Relaxed structures from a DFT study of Ga on Si's site at the 30° Shockley partial in Si (Fd-3m)

They can include metastable forms and reference structures, such as a clean host or a free molecule. Learned potentials proposed many of the starting structures, and made any amorphous part.

The defect in the perfect supercell (GaSi575), relaxed in r2SCAN:
576
Lattice="20.0042 -18.8602 0 20.0042 18.8602 0 0 0 15.3993" pbc="T T T"
Si 20.004 -16.503 0
Si 22.226 -15.718 0
Si 15.559 -13.359 0
Si 22.226 -13.36 0.001
Si 17.781 -12.574 0
Si 24.447 -12.575 0.001
Si 11.114 -10.216 -0.001
Si 17.782 -10.215 0
Si 24.449 -10.217 0.001
Si 13.336 -9.431 0
Si 20.004 -9.431 0.001
Si 26.67 -9.431 0
Si 13.336 -7.072 0
Si 20.003 -7.072 0
Si 26.662 -7.071 0.01
Si 8.891 -6.287 0
Si 15.558 -6.287 0
Si 22.225 -6.288 0.001
Si 8.891 -3.928 -0.001
Si 15.559 -3.928 0
Si 22.228 -3.93 0
Si 4.444 -3.144 0
Si 11.113 -3.143 0
Si 17.782 -3.144 0.001
Si 24.451 -3.146 0
Si 4.445 -0.786 -0.001
Si 11.114 -0.784 0
Si 17.782 -0.785 0
Si 24.451 -0.788 0
Si 31.114 -0.781 0.006
Si -0.001 -0.002 0
Si 6.668 0 0
Si 13.336 0.002 0.001
Si 20.005 0 0.001
Si 26.674 -0.003 -0.001
Si 6.668 2.358 0
Si 13.336 2.361 0
Si 20.004 2.358 0
Si 26.672 2.355 -0.001
Si 33.341 2.356 -0.001
Si 8.89 3.145 0.001
Si 15.559 3.145 0.001
Si 22.227 3.143 0
Si 28.894 3.142 -0.001
Si 35.563 3.143 -0.001
Si 8.892 5.504 0
Si 15.558 5.504 0
Si 22.227 5.501 0
Si 28.895 5.5 -0.001
Si 11.113 6.295 0.001
Si 17.781 6.289 0.001
Si 24.449 6.286 0
Si 31.117 6.285 -0.001
Si 17.779 8.648 -0.001
Si 24.449 8.644 -0.001
Si 13.344 9.436 0.016
Si 20.003 9.431 0
Si 26.672 9.43 0
Si 13.348 11.785 0.016
Si 26.673 11.788 -0.001
Si 15.559 12.563 0.015
Si 22.227 12.573 -0.001
Si 22.226 14.931 -0.001
Si 17.775 15.713 -0.001
Si 18.892 -15.718 1.925
Si 18.892 -13.36 1.925
Si 25.561 -13.359 1.925
Si 14.447 -12.574 1.925
Si 21.114 -12.574 1.926
Si 14.447 -10.216 1.925
Si 21.114 -10.217 1.926
Si 27.785 -10.213 1.924
Si 10.002 -9.431 1.924
Si 16.67 -9.43 1.925
Si 23.336 -9.431 1.926
Si 10.003 -7.072 1.924
Si 16.669 -7.072 1.925
Si 23.33 -7.073 1.929
Si 30.011 -7.068 1.916
Si 12.225 -6.287 1.924
Si 18.892 -6.287 1.926
Si 25.549 -6.29 1.93
Si 32.242 -6.299 1.929
Si 5.557 -3.929 1.924
Si 12.225 -3.928 1.925
Si 18.893 -3.929 1.925
Si 25.562 -3.931 1.925
Si 32.228 -3.936 1.916
Si 7.779 -3.144 1.925
Si 14.447 -3.143 1.925
Si 21.116 -3.144 1.926
Si 27.787 -3.149 1.92
Si 34.45 -3.149 1.92
Si 1.112 -0.786 1.924
Si 7.78 -0.785 1.925
Si 14.448 -0.784 1.925
Si 21.116 -0.786 1.925
Si 27.784 -0.789 1.924
Si 34.451 -0.789 1.922
Si 3.334 0 1.925
Si 10.002 0 1.926
Si 16.671 0 1.925
Si 23.339 -0.002 1.925
Si 30.004 0.005 1.928
Si 36.673 -0.002 1.923
Si 3.334 2.358 1.925
Si 10.002 2.359 1.925
Si 16.67 2.359 1.925
Si 23.338 2.356 1.924
Si 30.004 2.362 1.927
Si 36.674 2.356 1.924
Si 5.556 3.144 1.926
Si 12.224 3.145 1.926
Si 18.893 3.144 1.926
Si 25.561 3.142 1.924
Si 32.229 3.142 1.924
Si 12.225 5.504 1.924
Si 18.892 5.502 1.925
Si 25.561 5.5 1.924
Si 32.229 5.501 1.924
Si 7.779 6.288 1.925
Si 14.451 6.28 1.932
Si 21.115 6.287 1.925
Si 27.783 6.286 1.924
Si 14.449 8.634 1.928
Si 21.115 8.645 1.924
Si 27.784 8.644 1.924
Si 10.003 9.433 1.923
Si 16.669 9.431 1.927
Si 23.338 9.43 1.925
Si 16.685 11.792 1.927
Si 23.339 11.788 1.924
Si 18.903 12.572 1.931
Si 25.561 12.573 1.924
Si 18.893 14.931 1.923
Si 21.115 15.716 1.924
Si 20.004 -16.503 3.849
Si 22.227 -15.717 3.85
Si 15.558 -13.36 3.85
Si 22.227 -13.359 3.85
Si 11.113 -10.216 3.849
Si 13.335 -9.431 3.85
Si 26.672 -9.43 3.85
Si 13.335 -7.072 3.849
Si 26.673 -7.072 3.849
Si 8.892 -6.287 3.849
Si 15.557 -6.286 3.85
Si 28.898 -6.291 3.845
Si 8.891 -3.929 3.849
Si 15.559 -3.928 3.85
Si 28.897 -3.931 3.847
Si 35.562 -3.93 3.846
Si 4.446 -3.143 3.85
Si 11.114 -3.143 3.85
Si 31.121 -3.148 3.844
Si 4.446 -0.786 3.849
Si 11.114 -0.785 3.85
Si 17.782 -0.786 3.849
Si 31.117 -0.788 3.848
Si 37.786 -0.787 3.848
Si -0.001 -0.001 3.849
Si 26.672 -0.003 3.849
Si 33.34 -0.003 3.848
Si 6.669 2.358 3.85
Si 20.005 2.358 3.85
Si 26.672 2.356 3.849
Si 33.34 2.356 3.849
Si 22.227 3.143 3.85
Si 35.562 3.142 3.849
Si 8.891 5.503 3.85
Si 22.227 5.501 3.849
Si 28.894 5.503 3.85
Si 24.45 6.286 3.849
Si 31.117 6.286 3.85
Si 11.114 8.648 3.849
Si 17.782 8.646 3.85
Si 24.45 8.644 3.849
Si 26.672 9.43 3.849
Si 26.674 11.788 3.848
Si 15.56 12.571 3.849
Si 22.228 14.931 3.849
Si 17.78 15.715 3.848
Si 17.78 -12.574 3.85
Si 24.449 -12.573 3.85
Si 17.781 -10.216 3.85
Si 24.45 -10.215 3.85
Si 20.003 -9.431 3.851
Si 20 -7.073 3.852
Si 22.221 -6.288 3.853
Si 22.227 -3.93 3.85
Si 17.782 -3.144 3.85
Si 24.45 -3.145 3.85
Si 24.45 -0.787 3.85
Si 6.668 0 3.85
Si 13.336 0.001 3.85
Si 20.005 0 3.85
Si 13.336 2.359 3.85
Si 8.891 3.145 3.851
Si 15.561 3.139 3.853
Si 28.893 3.145 3.851
Si 15.561 5.496 3.854
Si 11.114 6.289 3.851
Si 17.782 6.287 3.852
Si 13.338 9.43 3.85
Si 20.005 9.43 3.851
Si 13.333 11.791 3.855
Si 20.013 11.788 3.852
Si 22.233 12.573 3.852
Si 18.892 -15.718 5.774
Si 18.893 -13.36 5.774
Si 25.562 -13.358 5.775
Si 14.447 -12.574 5.774
Si 21.115 -12.574 5.775
Si 14.447 -10.216 5.774
Si 21.115 -10.216 5.775
Si 27.785 -10.214 5.775
Si 10.002 -9.431 5.774
Si 16.669 -9.43 5.775
Si 23.338 -9.431 5.776
Si 10.002 -7.072 5.774
Si 16.667 -7.072 5.775
Si 23.338 -7.073 5.775
Si 30.006 -7.07 5.775
Si 12.224 -6.287 5.775
Si 18.888 -6.287 5.775
Si 25.562 -6.289 5.775
Si 32.231 -6.29 5.775
Si 5.558 -3.929 5.774
Si 12.225 -3.928 5.775
Si 18.893 -3.929 5.775
Si 25.562 -3.93 5.774
Si 32.228 -3.93 5.773
Si 7.78 -3.143 5.774
Si 14.447 -3.143 5.775
Si 21.115 -3.143 5.775
Si 27.786 -3.147 5.775
Si 34.452 -3.147 5.774
Si 1.112 -0.786 5.774
Si 7.78 -0.785 5.774
Si 14.448 -0.784 5.775
Si 21.115 -0.786 5.775
Si 27.785 -0.789 5.774
Si 34.451 -0.788 5.773
Si 3.334 0 5.774
Si 10.002 0.001 5.775
Si 16.672 -0.003 5.776
Si 23.338 -0.001 5.775
Si 30.007 -0.003 5.774
Si 36.674 -0.002 5.774
Si 3.334 2.358 5.774
Si 10.003 2.359 5.775
Si 16.673 2.354 5.776
Si 23.338 2.357 5.774
Si 30.006 2.356 5.773
Si 36.674 2.356 5.774
Si 5.557 3.144 5.775
Si 12.225 3.145 5.776
Si 18.894 3.143 5.776
Si 25.561 3.142 5.774
Si 32.229 3.141 5.774
Si 12.225 5.504 5.776
Si 18.894 5.501 5.775
Si 25.561 5.5 5.774
Si 32.229 5.5 5.774
Si 7.78 6.288 5.776
Si 14.448 6.286 5.776
Si 21.117 6.286 5.775
Si 27.782 6.288 5.774
Si 14.447 8.646 5.776
Si 21.117 8.644 5.774
Si 27.783 8.646 5.774
Si 10.004 9.431 5.776
Si 16.67 9.431 5.775
Si 23.34 9.43 5.774
Si 16.671 11.79 5.774
Si 23.346 11.787 5.774
Si 18.895 12.573 5.774
Si 25.566 12.573 5.774
Si 18.893 14.931 5.773
Si 21.116 15.716 5.774
Si 20.005 -16.503 7.699
Si 22.227 -15.717 7.7
Si 15.559 -13.36 7.699
Si 22.227 -13.359 7.7
Si 17.781 -12.574 7.699
Si 24.449 -12.573 7.7
Si 11.113 -10.216 7.699
Si 17.781 -10.216 7.699
Si 24.45 -10.215 7.7
Si 13.336 -9.43 7.7
Si 20.003 -9.43 7.7
Si 26.673 -9.43 7.702
Si 13.335 -7.072 7.7
Si 20 -7.073 7.698
Si 26.673 -7.071 7.701
Si 8.892 -6.287 7.7
Si 15.557 -6.286 7.701
Si 22.221 -6.287 7.698
Si 28.898 -6.29 7.705
Si 8.892 -3.929 7.699
Si 15.559 -3.928 7.7
Si 22.227 -3.929 7.699
Si 28.897 -3.931 7.701
Si 35.562 -3.93 7.7
Si 4.446 -3.143 7.699
Si 11.114 -3.143 7.7
Si 17.782 -3.144 7.701
Si 24.451 -3.145 7.7
Si 31.121 -3.147 7.703
Si 4.447 -0.785 7.699
Si 11.114 -0.785 7.7
Si 17.782 -0.786 7.701
Si 24.45 -0.787 7.699
Si 31.117 -0.788 7.699
Si 37.786 -0.787 7.699
Si 0 -0.001 7.699
Si 6.669 0 7.7
Si 13.336 0.001 7.7
Si 20.005 0 7.701
Si 26.673 -0.003 7.699
Si 33.34 -0.003 7.699
Si 6.669 2.359 7.7
Si 13.336 2.36 7.7
Si 20.005 2.358 7.7
Si 26.672 2.356 7.699
Si 33.34 2.356 7.698
Si 8.891 3.145 7.7
Si 15.56 3.14 7.699
Si 22.227 3.143 7.7
Si 28.893 3.145 7.696
Si 35.562 3.142 7.699
Si 8.892 5.503 7.701
Si 15.561 5.497 7.698
Si 22.227 5.501 7.7
Si 28.894 5.503 7.697
Si 11.114 6.29 7.701
Si 17.782 6.287 7.7
Si 24.45 6.286 7.7
Si 31.117 6.286 7.699
Si 11.114 8.649 7.702
Si 17.782 8.646 7.7
Si 24.45 8.644 7.699
Si 13.338 9.431 7.702
Si 20.006 9.43 7.699
Si 26.672 9.43 7.7
Si 13.334 11.792 7.693
Si 20.014 11.788 7.695
Si 26.674 11.788 7.7
Si 15.56 12.571 7.7
Si 22.233 12.573 7.696
Si 22.229 14.931 7.698
Si 17.781 15.715 7.699
Si 18.892 -15.717 9.624
Si 18.893 -13.36 9.624
Si 25.562 -13.358 9.625
Si 14.447 -12.574 9.624
Si 21.115 -12.574 9.624
Si 14.448 -10.215 9.624
Si 21.115 -10.216 9.624
Si 27.785 -10.213 9.627
Si 10.002 -9.431 9.624
Si 16.67 -9.43 9.625
Si 23.336 -9.431 9.625
Si 10.003 -7.072 9.625
Si 16.67 -7.072 9.624
Si 23.33 -7.073 9.62
Si 30.011 -7.067 9.633
Si 12.225 -6.287 9.625
Si 18.892 -6.287 9.625
Si 25.549 -6.289 9.621
Si 32.242 -6.297 9.621
Si 5.557 -3.929 9.624
Si 12.225 -3.928 9.625
Si 18.894 -3.929 9.625
Si 25.563 -3.93 9.624
Si 32.228 -3.934 9.63
Si 7.779 -3.144 9.624
Si 14.447 -3.142 9.625
Si 21.116 -3.144 9.625
Si 27.788 -3.148 9.629
Si 34.45 -3.148 9.627
Si 1.113 -0.785 9.623
Si 7.78 -0.785 9.624
Si 14.448 -0.784 9.625
Si 21.116 -0.786 9.625
Si 27.785 -0.788 9.623
Si 34.452 -0.788 9.624
Si 3.335 0 9.624
Si 10.002 0.001 9.625
Si 16.671 0.001 9.626
Si 23.339 -0.001 9.625
Si 30.004 0.007 9.619
Si 36.674 -0.002 9.624
Si 3.335 2.358 9.624
Si 10.002 2.359 9.625
Si 16.671 2.359 9.626
Si 23.339 2.357 9.625
Si 30.004 2.363 9.62
Si 36.675 2.357 9.623
Si 5.557 3.144 9.625
Si 12.224 3.146 9.626
Si 18.893 3.144 9.626
Si 25.561 3.142 9.624
Si 32.229 3.143 9.623
Si 12.225 5.505 9.627
Si 18.893 5.502 9.625
Si 25.561 5.5 9.624
Si 32.229 5.501 9.623
Si 7.779 6.289 9.626
Si 14.451 6.281 9.621
Si 21.115 6.287 9.625
Si 27.783 6.286 9.624
Si 14.449 8.637 9.623
Si 21.116 8.645 9.624
Si 27.784 8.644 9.624
Si 10.004 9.434 9.629
Si 16.67 9.432 9.624
Si 23.338 9.43 9.624
Si 16.686 11.792 9.619
Si 23.34 11.788 9.624
Si 18.904 12.573 9.617
Si 25.561 12.573 9.625
Si 18.894 14.931 9.624
Si 21.116 15.717 9.623
Si 20.005 -16.503 11.549
Si 22.226 -15.717 11.549
Si 15.559 -13.359 11.548
Si 22.226 -13.359 11.549
Si 17.782 -12.573 11.549
Si 24.448 -12.574 11.55
Si 11.114 -10.216 11.549
Si 17.782 -10.215 11.549
Si 24.449 -10.216 11.549
Si 13.336 -9.431 11.549
Si 13.336 -7.072 11.549
Si 20.003 -7.072 11.55
Si 26.661 -7.07 11.54
Si 8.891 -6.287 11.549
Si 8.891 -3.928 11.549
Si 15.559 -3.928 11.55
Si 22.228 -3.93 11.549
Si 4.445 -3.144 11.549
Si 11.114 -3.143 11.55
Si 4.446 -0.786 11.549
Si 11.114 -0.784 11.55
Si 24.451 -0.788 11.549
Si 31.113 -0.779 11.539
Si 37.787 -0.787 11.548
Si 0 -0.001 11.548
Si 6.668 0 11.549
Si 26.674 -0.003 11.55
Si 33.34 -0.002 11.549
Si 6.668 2.358 11.55
Si 20.005 2.358 11.55
Si 26.672 2.356 11.549
Si 33.341 2.357 11.547
Si 8.891 3.145 11.55
Si 22.227 3.143 11.55
Si 28.895 3.142 11.549
Si 35.563 3.143 11.549
Si 22.227 5.501 11.549
Si 28.895 5.501 11.549
Si 24.45 6.286 11.549
Si 31.117 6.285 11.549
Si 24.45 8.644 11.549
Si 13.343 9.438 11.539
Si 20.003 9.431 11.549
Si 26.672 9.43 11.549
Si 13.349 11.788 11.53
Si 20.004 11.79 11.549
Si 26.673 11.788 11.549
Si 15.56 12.564 11.534
Si 22.227 12.573 11.549
Si 22.227 14.931 11.549
Si 17.777 15.714 11.548
Si 20.004 -9.43 11.55
Si 26.67 -9.43 11.552
Si 15.558 -6.287 11.55
Si 22.225 -6.288 11.55
Si 28.88 -6.299 11.558
Si 28.903 -3.936 11.551
Si 35.56 -3.934 11.552
Si 17.782 -3.143 11.55
Si 24.451 -3.146 11.55
Si 31.122 -3.133 11.556
Si 17.782 -0.785 11.55
Si 13.336 0.002 11.55
Si 20.005 0 11.55
Si 13.336 2.361 11.55
Si 15.559 3.146 11.551
Si 8.892 5.504 11.551
Si 15.558 5.505 11.551
Si 11.113 6.296 11.551
Si 17.781 6.289 11.55
Si 17.779 8.648 11.55
Si 11.116 8.656 11.556
Si 18.896 -15.713 13.474
Si 18.895 -13.356 13.474
Si 25.556 -13.366 13.475
Si 14.447 -12.575 13.474
Si 21.117 -12.572 13.475
Si 14.448 -10.216 13.474
Si 21.116 -10.215 13.475
Si 27.779 -10.227 13.475
Si 10.002 -9.431 13.474
Si 16.67 -9.431 13.475
Si 23.338 -9.43 13.475
Si 29.987 -9.426 13.476
Si 10.002 -7.072 13.474
Si 16.67 -7.072 13.474
Si 23.338 -7.072 13.475
Si 29.984 -7.077 13.474
Si 12.225 -6.287 13.475
Si 18.892 -6.287 13.475
Si 25.56 -6.29 13.475
Ga 32.227 -6.293 13.476
Si 5.557 -3.929 13.474
Si 12.225 -3.928 13.474
Si 18.894 -3.929 13.475
Si 25.564 -3.931 13.474
Si 32.232 -3.903 13.47
Si 7.779 -3.143 13.474
Si 14.448 -3.143 13.475
Si 21.116 -3.144 13.475
Si 27.788 -3.149 13.474
Si 34.444 -3.131 13.472
Si 1.11 -0.788 13.473
Si 7.78 -0.784 13.474
Si 14.448 -0.784 13.475
Si 21.116 -0.786 13.475
Si 27.785 -0.79 13.473
Si 34.464 -0.777 13.473
Si 3.332 -0.003 13.474
Si 10.002 0.002 13.475
Si 16.671 0 13.475
Si 23.339 -0.002 13.475
Si 30.008 -0.004 13.473
Si 36.68 0.008 13.473
Si 3.332 2.354 13.474
Si 10.003 2.361 13.475
Si 16.671 2.359 13.475
Si 23.338 2.357 13.474
Si 30.006 2.356 13.473
Si 36.679 2.364 13.473
Si 5.553 3.139 13.475
Si 12.224 3.148 13.475
Si 18.893 3.145 13.475
Si 25.561 3.142 13.474
Si 32.229 3.14 13.474
Si 12.225 5.508 13.475
Si 18.892 5.503 13.475
Si 25.561 5.5 13.474
Si 32.229 5.5 13.473
Si 7.771 6.279 13.475
Si 14.447 6.296 13.476
Si 21.115 6.287 13.475
Si 27.783 6.286 13.474
Si 21.115 8.646 13.474
Si 27.784 8.644 13.474
Si 14.441 8.657 13.475
Si 16.666 9.434 13.475
Si 23.338 9.43 13.474
Si 16.662 11.794 13.473
Si 23.339 11.788 13.473
Si 18.886 12.571 13.474
Si 25.561 12.573 13.474
Si 18.89 14.93 13.473
Si 21.113 15.715 13.474
Si 28.88 -6.3 15.392
Si 28.902 -3.937 15.396
Si 35.558 -3.934 15.392
Si 31.122 -3.136 15.39
Si 37.786 -0.787 15.397
Si 33.34 -0.003 15.397
Si 11.116 8.656 15.394
Si 20.004 11.789 15.397
